Relaxed structures: Fm-3m LiBr(100) on P63/mmc TlInS2(0001)

5 cells of LiBr(100) on 6 of TlInS2(0001), with [011] along [2-1-10]; the film is strained by +3.8% and −0.1% in the plane and −1.0% along its normal. The learned potential PET-MAD placed the film on the substrate, for up to three pairs of terminations. DFT then relaxed up to 6 Å on each side of the interface, with the rest of the substrate held and the rest of the film rigid, and the same atoms of each slab alone.

The interface (35 Br, 18 In, 35 Li, 36 S and 18 Tl atoms), relaxed in r2SCAN+rVV10:
142
Lattice="-1.9211 3.3274 0 -17.2897 -9.9822 0 0 0 56" pbc="T T F"
Tl -15.337 -8.852 7.594
Tl -9.574 -5.525 7.594
Tl -3.81 -2.198 7.594
S -17.275 -7.752 9.532
S -11.511 -4.425 9.532
S -5.748 -1.098 9.532
S -13.463 -7.77 9.57
S -7.7 -4.443 9.57
S -1.937 -1.115 9.57
In -11.546 -6.663 10.991
In -15.35 -6.643 10.99
In -9.586 -3.315 10.99
In -5.782 -3.336 10.991
In -3.823 0.012 10.99
In -0.019 -0.008 10.991
S -15.391 -8.884 12.43
S -9.628 -5.557 12.43
S -13.432 -5.534 12.435
S -7.669 -2.207 12.435
S -3.865 -2.229 12.43
S -1.905 1.121 12.435
Tl -17.29 -7.764 14.707
Tl -13.448 -7.764 14.707
Tl -11.526 -4.436 14.707
Tl -7.684 -4.436 14.707
Tl -5.763 -1.109 14.707
Tl -1.921 -1.109 14.707
S -15.369 -8.873 16.98
S -13.447 -5.546 16.98
S -9.605 -5.546 16.98
S -7.684 -2.218 16.98
S -3.842 -2.218 16.98
S -1.921 1.109 16.98
In -15.369 -6.655 18.424
In -11.526 -6.655 18.424
In -9.605 -3.327 18.424
In -5.763 -3.327 18.424
In -3.842 0 18.424
In 0 0 18.424
S -17.29 -7.764 19.868
S -13.448 -7.764 19.868
S -11.526 -4.436 19.868
S -7.684 -4.436 19.868
S -5.763 -1.109 19.868
S -1.921 -1.109 19.868
Tl -15.369 -8.873 22.141
Tl -13.447 -5.546 22.141
Tl -9.605 -5.546 22.141
Tl -7.684 -2.218 22.141
Tl -3.842 -2.218 22.141
Tl -1.921 1.109 22.141
S -3.846 2.215 24.335
S -17.26 -7.749 24.396
S -15.376 -4.443 24.415
S -11.494 -4.42 24.435
S -9.622 -1.12 24.447
S -5.767 -1.113 24.382
In -3.829 0.005 25.765
In -1.933 3.318 25.832
In -15.348 -6.646 25.855
In -13.453 -3.334 25.876
In -9.578 -3.314 25.895
In -7.699 -0.01 25.876
S -5.741 1.118 27.242
S -1.94 1.096 27.213
S -17.306 -5.559 27.316
S -13.433 -5.543 27.291
S -7.64 -2.195 27.324
S -11.536 -2.228 27.361
Tl -17.404 -7.836 29.173
Tl -11.588 -4.477 29.239
Tl -5.67 -1.059 29.174
Br -14.34 -3.871 32.148
Br -3.96 2.11 32.103
Br -10.874 -1.873 32.157
Br -7.462 0.101 32.224
Br -17.766 -5.848 32.253
Li -15.051 -6.506 32.382
Li -11.64 -4.533 32.371
Li -8.224 -2.561 32.36
Li -4.704 -0.539 32.36
Li -1.298 1.426 32.369
Li -17.784 -5.864 34.916
Br -11.648 -4.54 34.929
Li -14.332 -3.872 34.882
Br -8.204 -2.551 34.944
Li -10.879 -1.878 34.884
Br -4.726 -0.545 34.923
Li -7.439 0.108 34.903
Br -1.287 1.441 34.931
Li -3.966 2.11 34.869
Br -15.089 -6.526 34.951
Li -15.106 -6.537 37.614
Br -17.796 -5.871 37.614
Li -11.649 -4.54 37.614
Br -14.338 -3.875 37.614
Li -8.191 -2.544 37.614
Br -10.88 -1.879 37.614
Li -4.733 -0.548 37.614
Br -7.422 0.118 37.614
Li -1.275 1.449 37.614
Br -3.964 2.114 37.614
Br -15.106 -6.537 40.308
Li -17.796 -5.871 40.308
Br -11.649 -4.54 40.308
Li -14.338 -3.875 40.308
Br -8.191 -2.544 40.308
Li -10.88 -1.879 40.308
Br -4.733 -0.548 40.308
Li -7.422 0.118 40.308
Br -1.275 1.449 40.308
Li -3.964 2.114 40.308
Li -15.106 -6.537 43.002
Br -17.796 -5.871 43.002
Li -11.649 -4.54 43.002
Br -14.338 -3.875 43.002
Li -8.191 -2.544 43.002
Br -10.88 -1.879 43.002
Li -4.733 -0.548 43.002
Br -7.422 0.118 43.002
Li -1.275 1.449 43.002
Br -3.964 2.114 43.002
Br -15.107 -6.539 45.655
Li -17.779 -5.862 45.734
Br -11.649 -4.543 45.655
Li -14.322 -3.866 45.734
Br -8.191 -2.547 45.655
Li -10.864 -1.869 45.734
Br -4.733 -0.55 45.655
Li -7.406 0.127 45.734
Br -1.275 1.446 45.655
Li -3.948 2.124 45.734
Li -15.101 -6.534 48.201
Li -11.643 -4.537 48.201
Li -8.185 -2.541 48.201
Li -4.727 -0.545 48.201
Li -1.27 1.452 48.201
Br -17.793 -5.874 48.423
Br -14.335 -3.877 48.423
Br -10.877 -1.881 48.423
Br -7.419 0.116 48.423
Br -3.961 2.112 48.423

The strained slab of Fm-3m LiBr(100) alone (35 Br and 35 Li atoms), relaxed in r2SCAN+rVV10:
70
Lattice="-1.9211 3.3274 0 -17.2897 -9.9822 0 0 0 30.24" pbc="T T F"
Br -17.798 -5.882 7.005
Br -14.34 -3.886 7.005
Br -10.883 -1.89 7.005
Br -7.425 0.107 7.005
Br -3.967 2.103 7.005
Li -15.108 -6.546 7.228
Li -11.65 -4.55 7.228
Li -8.192 -2.553 7.228
Li -4.734 -0.557 7.228
Li -1.276 1.44 7.228
Li -17.798 -5.88 9.694
Li -14.34 -3.883 9.694
Li -10.882 -1.887 9.694
Li -7.424 0.11 9.694
Li -3.966 2.106 9.694
Br -15.11 -6.547 9.774
Br -11.652 -4.551 9.774
Br -8.194 -2.554 9.774
Br -4.736 -0.558 9.774
Br -1.278 1.439 9.774
Li -15.111 -6.546 12.426
Br -17.801 -5.88 12.426
Li -11.653 -4.549 12.426
Br -14.343 -3.884 12.426
Li -8.195 -2.553 12.426
Br -10.885 -1.887 12.426
Li -4.737 -0.556 12.426
Br -7.427 0.109 12.426
Li -1.279 1.44 12.426
Br -3.969 2.105 12.426
Br -15.111 -6.546 15.12
Li -17.801 -5.88 15.12
Br -11.653 -4.549 15.12
Li -14.343 -3.884 15.12
Br -8.195 -2.553 15.12
Li -10.885 -1.887 15.12
Br -4.737 -0.556 15.12
Li -7.427 0.109 15.12
Br -1.279 1.44 15.12
Li -3.969 2.105 15.12
Li -15.111 -6.546 17.814
Br -17.801 -5.88 17.814
Li -11.653 -4.549 17.814
Br -14.343 -3.884 17.814
Li -8.195 -2.553 17.814
Br -10.885 -1.887 17.814
Li -4.737 -0.556 17.814
Br -7.427 0.109 17.814
Li -1.279 1.44 17.814
Br -3.969 2.105 17.814
Br -15.111 -6.548 20.467
Li -17.784 -5.871 20.546
Br -11.653 -4.552 20.467
Li -14.326 -3.875 20.546
Br -8.195 -2.555 20.467
Li -10.868 -1.878 20.546
Br -4.737 -0.559 20.467
Li -7.41 0.118 20.546
Br -1.28 1.437 20.467
Li -3.952 2.115 20.546
Li -15.106 -6.543 23.012
Li -11.648 -4.546 23.012
Li -8.19 -2.55 23.012
Li -4.732 -0.553 23.012
Li -1.274 1.443 23.012
Br -17.798 -5.882 23.235
Br -14.34 -3.886 23.235
Br -10.882 -1.889 23.235
Br -7.424 0.107 23.235
Br -3.966 2.103 23.235
